Relaxed structures: P63/mmc MnAs(10-10) on Fm-3m CaS(100)

3 cells of MnAs(10-10) on 4 of CaS(100), with [0001] along [001]; the film is strained by +1.4% and +0.0% in the plane and −0.8% along its normal. The learned potential PET-MAD placed the film on the substrate, for up to three pairs of terminations. DFT then relaxed up to 6 Å on each side of the interface, with the rest of the substrate held and the rest of the film rigid, and the same atoms of each slab alone.

The interface (24 As, 28 Ca, 24 Mn and 28 S atoms), relaxed in r2SCAN+rVV10:
104
Lattice="4.0193 4.0193 0 -8.0386 8.0386 0 0 0 44.8" pbc="T T F"
S -2.006 2.008 6.584
S -6.026 6.027 6.584
S -2.006 6.027 6.584
S -6.026 10.046 6.584
Ca -4.016 4.017 6.666
Ca 0.003 4.017 6.666
Ca -8.035 8.036 6.666
Ca -4.016 8.036 6.666
Ca -2.007 2.009 9.424
Ca -6.027 6.028 9.424
Ca -2.007 6.028 9.424
Ca -6.027 10.047 9.424
S 0 -0.001 9.459
S -4.019 4.019 9.459
S 0 4.019 9.459
S -4.019 8.038 9.459
Ca 0 0 12.282
S -2.01 2.01 12.282
S 2.01 2.01 12.282
Ca -4.019 4.019 12.282
Ca 0 4.019 12.282
S -6.029 6.029 12.282
S -2.01 6.029 12.282
Ca -4.019 8.039 12.282
S 0 0 15.124
Ca -2.01 2.01 15.124
Ca 2.01 2.01 15.124
S -4.019 4.019 15.124
S 0 4.019 15.124
Ca -6.029 6.029 15.124
Ca -2.01 6.029 15.124
S -4.019 8.039 15.124
Ca 0 0 17.966
S -2.01 2.01 17.966
S 2.01 2.01 17.966
Ca -4.019 4.019 17.966
Ca 0 4.019 17.966
S -6.029 6.029 17.966
S -2.01 6.029 17.966
Ca -4.019 8.039 17.966
S -0.006 4.024 20.786
Ca -6.027 6.029 20.835
Ca -2.018 6.027 20.775
Ca 2.005 6.029 20.823
S -4.015 8.037 20.808
S -0.01 8.035 20.811
Ca -6.038 10.036 20.784
S -4.029 12.044 20.805
S 1.968 1.98 23.562
Ca 0.006 3.993 23.586
Ca 3.986 3.99 23.606
S -2.036 5.997 23.595
Ca -0.026 8.013 23.621
Ca -4.037 8.059 23.631
S -2.019 2.03 23.673
S -6.004 6.028 23.716
As -1.729 6.696 26.448
As 0.934 3.98 26.528
As -4.464 9.389 26.493
Mn 0.574 6.306 27.546
Mn -4.038 7.081 27.54
Mn -2.123 9.024 27.509
Mn 1.287 1.686 27.601
Mn 3.22 3.624 27.594
Mn -1.374 4.393 27.563
As -1.077 2.006 28.497
As -3.768 4.676 28.474
As -6.436 7.361 28.492
As -0.403 5.355 29.73
As -3.082 8.047 29.709
As 2.268 2.673 29.757
Mn -0.084 3.006 30.723
Mn 1.94 5.03 30.723
Mn -2.764 5.685 30.701
Mn -0.738 7.707 30.715
Mn -5.434 8.357 30.716
Mn -3.412 10.383 30.721
As 0.26 0.665 31.796
As -2.419 3.344 31.796
As -5.099 6.024 31.796
As 0.93 4.014 32.866
As -1.75 6.694 32.866
As -4.429 9.373 32.866
Mn 1.265 1.669 33.936
Mn 3.275 3.679 33.936
Mn -1.415 4.349 33.936
Mn 0.595 6.359 33.936
Mn -4.094 7.029 33.936
Mn -2.084 9.038 33.936
As -1.08 2.004 35.006
As -3.759 4.684 35.006
As -6.439 7.364 35.006
As 2.27 2.674 36.076
As -0.41 5.354 36.076
As -3.089 8.033 36.076
Mn -0.075 3.009 37.146
Mn 1.935 5.019 37.146
Mn -2.754 5.689 37.146
Mn -0.745 7.698 37.146
Mn -5.434 8.368 37.146
Mn -3.424 10.378 37.146
As 0.26 0.665 38.217
As -2.419 3.344 38.217
As -5.099 6.024 38.217

The strained slab of P63/mmc MnAs(10-10) alone (24 As and 24 Mn atoms), relaxed in r2SCAN+rVV10:
48
Lattice="4.0193 4.0193 0 -8.0386 8.0386 0 0 0 25.6" pbc="T T F"
As 0.913 4.001 6.939
As -1.766 6.681 6.939
As -4.446 9.36 6.939
Mn 1.291 1.7 8.024
Mn 3.215 3.623 8.024
Mn -1.388 4.379 8.024
Mn 0.535 6.303 8.024
Mn -4.068 7.059 8.024
Mn -2.144 8.982 8.024
As -1.097 1.992 8.95
As -3.776 4.671 8.95
As -6.456 7.351 8.95
As 2.253 2.662 10.2
As -0.427 5.341 10.2
As -3.106 8.021 10.2
Mn -0.099 2.989 11.186
Mn 1.925 5.014 11.186
Mn -2.779 5.669 11.186
Mn -0.754 7.693 11.186
Mn -5.458 8.348 11.186
Mn -3.434 10.373 11.186
As 0.243 0.652 12.265
As -2.436 3.332 12.265
As -5.116 6.011 12.265
As 0.913 4.002 13.335
As -1.766 6.681 13.335
As -4.446 9.361 13.335
Mn 1.248 1.657 14.405
Mn 3.258 3.667 14.405
Mn -1.431 4.337 14.405
Mn 0.578 6.346 14.405
Mn -4.111 7.016 14.405
Mn -2.101 9.026 14.405
As -1.097 1.992 15.476
As -3.776 4.671 15.476
As -6.456 7.351 15.476
As 2.253 2.662 16.546
As -0.427 5.341 16.546
As -3.106 8.021 16.546
Mn -0.092 2.997 17.616
Mn 1.918 5.006 17.616
Mn -2.771 5.676 17.616
Mn -0.762 7.686 17.616
Mn -5.451 8.356 17.616
Mn -3.441 10.366 17.616
As 0.243 0.652 18.686
As -2.436 3.332 18.686
As -5.116 6.011 18.686
